Relaxed surfaces of Pt2Ge (P63/mmc)

Miller indices refer to the conventional cell with roughly a = 3.6 Å, c = 9.2 Å. A slab's termination, or an adsorbate's site, needn't be the most stable one. Unless it was free, the lattice is the bulk crystal's, which may come from another functional.

A (0001) slab (8 Ge and 16 Pt atoms), relaxed in r2SCAN with the first 14 atoms held:
24
Lattice="3.471 0 0 0 6.0119 0 0 0 33.6369" pbc="T T F"
Ge 0 0 11.964
Ge 1.735 3.006 11.964
Pt 1.735 1.002 13.398
Pt 0 4.008 13.398
Pt 0 2.004 15.384
Pt 1.735 5.01 15.384
Ge 0 0 16.818
Ge 1.735 3.006 16.818
Pt 0 2.004 18.253
Pt 1.735 5.01 18.253
Pt 1.735 1.002 20.238
Pt 0 4.008 20.238
Ge 0 0 21.673
Ge 1.735 3.006 21.673
Ge 0 5.728 8.207
Pt 1.735 4.109 8.439
Pt 0 2.016 8.591
Pt 1.735 0.986 10.5
Pt 0 3.981 10.545
Pt 1.735 0.975 23.092
Pt 0 3.992 23.137
Pt 1.735 5.022 25.046
Pt 0 1.104 25.198
Ge 1.735 2.722 25.43

A (0001) slab (4 Ge and 8 Pt atoms), relaxed in r2SCAN:
12
Lattice="3.471 0 0 -1.7355 3.006 0 0 0 31.651" pbc="T T F"
Pt 0 2.004 7.139
Ge 0 0 8.541
Pt 0 2.004 10.024
Pt 1.735 1.002 11.969
Ge 0 0 13.408
Pt 1.735 1.002 14.833
Pt 0 2.004 16.818
Ge 0 0 18.243
Pt 0 2.004 19.682
Pt 1.735 1.002 21.627
Ge 0 0 23.11
Pt 1.735 1.002 24.512

A (0001) slab (4 Ge and 8 Pt atoms), relaxed in RPBE with the first 6 atoms held:
12
Lattice="3.5254 0 0 0 6.1062 0 0 0 24.075" pbc="T T F"
Pt 1.763 1.018 10.582
Pt 0 4.071 10.582
Ge 0 0 12.038
Ge 1.763 3.053 12.038
Pt 1.763 1.018 13.493
Pt 0 4.071 13.493
Ge 0 5.809 8.164
Pt 1.763 4.166 8.457
Pt 0 2.024 8.664
Pt 1.763 5.077 15.411
Pt 0 1.113 15.618
Ge 1.763 2.756 15.911

A (0001) slab with H added as an adsorbate (8 Ge, 1 H and 16 Pt atoms), relaxed in RPBE with the first 18 atoms held:
25
Lattice="3.5254 6.1062 0 -3.5254 6.1062 0 0 0 24.075" pbc="T T F"
Ge 0 5.809 6.914
Ge 0 11.915 6.914
Pt -1.763 4.166 7.207
Pt 1.763 4.166 7.207
Pt 0 2.024 7.414
Pt 0 8.131 7.414
Pt 0 4.071 9.332
Pt -1.763 7.124 9.332
Pt 1.763 7.124 9.332
Pt 0 10.177 9.332
Ge 0 0 10.788
Ge -1.763 3.053 10.788
Ge 1.763 3.053 10.788
Ge 0 6.106 10.788
Pt 0 4.071 12.243
Pt -1.763 7.124 12.243
Pt 1.763 7.124 12.243
Pt 0 10.177 12.243
Pt -1.738 5.121 14.177
Pt 1.739 5.121 14.177
Pt 0 7.284 14.357
Pt 0 1.165 14.451
H 0 11.342 14.581
Ge -1.776 8.9 14.682
Ge 1.777 8.9 14.682

A (0001) slab with H added as an adsorbate (8 Ge, 1 H and 16 Pt atoms), relaxed in RPBE with the first 18 atoms held:
25
Lattice="3.5254 6.1062 0 -3.5254 6.1062 0 0 0 24.075" pbc="T T F"
Ge 0 5.809 6.914
Ge 0 11.915 6.914
Pt -1.763 4.166 7.207
Pt 1.763 4.166 7.207
Pt 0 2.024 7.414
Pt 0 8.131 7.414
Pt 0 4.071 9.332
Pt -1.763 7.124 9.332
Pt 1.763 7.124 9.332
Pt 0 10.177 9.332
Ge 0 0 10.788
Ge -1.763 3.053 10.788
Ge 1.763 3.053 10.788
Ge 0 6.106 10.788
Pt 0 4.071 12.243
Pt -1.763 7.124 12.243
Pt 1.763 7.124 12.243
Pt 0 10.177 12.243
Pt -1.38 5.405 14.272
Pt 1.391 5.382 14.339
Pt 0.025 7.82 14.258
Pt 0.004 1.145 14.413
Ge 1.576 3.019 14.593
Ge -1.553 3.063 14.585
H 2.829 5.745 15.162

A (0001) slab with H added as an adsorbate (8 Ge, 1 H and 16 Pt atoms), relaxed in RPBE with the first 18 atoms held:
25
Lattice="3.5254 6.1062 0 -3.5254 6.1062 0 0 0 24.075" pbc="T T F"
Ge 0 5.809 6.914
Ge 0 11.915 6.914
Pt -1.763 4.166 7.207
Pt 1.763 4.166 7.207
Pt 0 2.024 7.414
Pt 0 8.131 7.414
Pt 0 4.071 9.332
Pt -1.763 7.124 9.332
Pt 1.763 7.124 9.332
Pt 0 10.177 9.332
Ge 0 0 10.788
Ge -1.763 3.053 10.788
Ge 1.763 3.053 10.788
Ge 0 6.106 10.788
Pt 0 4.071 12.243
Pt -1.763 7.124 12.243
Pt 1.763 7.124 12.243
Pt 0 10.177 12.243
Pt -1.763 4.99 14.133
Pt 1.763 5.362 14.304
Pt 0.215 1.183 14.452
Pt -0.215 7.289 14.452
Ge 1.763 8.721 14.545
Ge -1.763 9.139 14.601
H 1.763 5.364 15.887

A (0001) slab with CO added as an adsorbate (1 C, 8 Ge, 1 O and 16 Pt atoms), relaxed in RPBE with the first 18 atoms held:
26
Lattice="3.5254 6.1062 0 -3.5254 6.1062 0 0 0 24.075" pbc="T T F"
Ge 0 5.809 6.914
Ge 0 11.915 6.914
Pt -1.763 4.166 7.207
Pt 1.763 4.166 7.207
Pt 0 2.024 7.414
Pt 0 8.131 7.414
Pt 0 4.071 9.332
Pt -1.763 7.124 9.332
Pt 1.763 7.124 9.332
Pt 0 10.177 9.332
Ge 0 0 10.788
Ge -1.763 3.053 10.788
Ge 1.763 3.053 10.788
Ge 0 6.106 10.788
Pt 0 4.071 12.243
Pt -1.763 7.124 12.243
Pt 1.763 7.124 12.243
Pt 0 10.177 12.243
Pt 1.453 5.203 14.309
Pt -1.393 5.37 14.253
Pt 0.067 7.73 14.262
Pt -0.066 0.958 14.536
Ge 1.527 2.807 14.481
Ge -1.548 3.029 14.645
C 2.52 5.778 15.907
O 2.66 5.593 17.061

A (0001) slab with CO added as an adsorbate (1 C, 8 Ge, 1 O and 16 Pt atoms), relaxed in RPBE with the first 18 atoms held:
26
Lattice="3.5254 6.1062 0 -3.5254 6.1062 0 0 0 24.075" pbc="T T F"
Ge 0 5.809 6.914
Ge 0 11.915 6.914
Pt -1.763 4.166 7.207
Pt 1.763 4.166 7.207
Pt 0 2.024 7.414
Pt 0 8.131 7.414
Pt 0 4.071 9.332
Pt -1.763 7.124 9.332
Pt 1.763 7.124 9.332
Pt 0 10.177 9.332
Ge 0 0 10.788
Ge -1.763 3.053 10.788
Ge 1.763 3.053 10.788
Ge 0 6.106 10.788
Pt 0 4.071 12.243
Pt -1.763 7.124 12.243
Pt 1.763 7.124 12.243
Pt 0 10.177 12.243
Ge 1.763 3.604 14.167
Pt -1.763 5.266 14.159
Pt 0.309 1.645 14.39
Pt -0.309 7.751 14.39
Ge 1.763 9.012 14.525
Pt 1.763 5.966 14.776
C 1.763 5.631 16.623
O 1.763 5.49 17.771

A (0001) slab (8 Ge and 16 Pt atoms), relaxed in RPBE with the first 18 atoms held:
24
Lattice="3.5254 6.1062 0 -3.5254 6.1062 0 0 0 24.075" pbc="T T F"
Ge 0 5.809 6.914
Ge 0 11.915 6.914
Pt -1.763 4.166 7.207
Pt 1.763 4.166 7.207
Pt 0 2.024 7.414
Pt 0 8.131 7.414
Pt 0 4.071 9.332
Pt -1.763 7.124 9.332
Pt 1.763 7.124 9.332
Pt 0 10.177 9.332
Ge 0 0 10.788
Ge -1.763 3.053 10.788
Ge 1.763 3.053 10.788
Ge 0 6.106 10.788
Pt 0 4.071 12.243
Pt -1.763 7.124 12.243
Pt 1.763 7.124 12.243
Pt 0 10.177 12.243
Pt 1.765 4.948 14.146
Pt -1.766 5.201 14.188
Pt -0.162 1.102 14.407
Pt 0.16 7.206 14.407
Ge -1.763 8.688 14.561
Ge 1.761 9.011 14.766
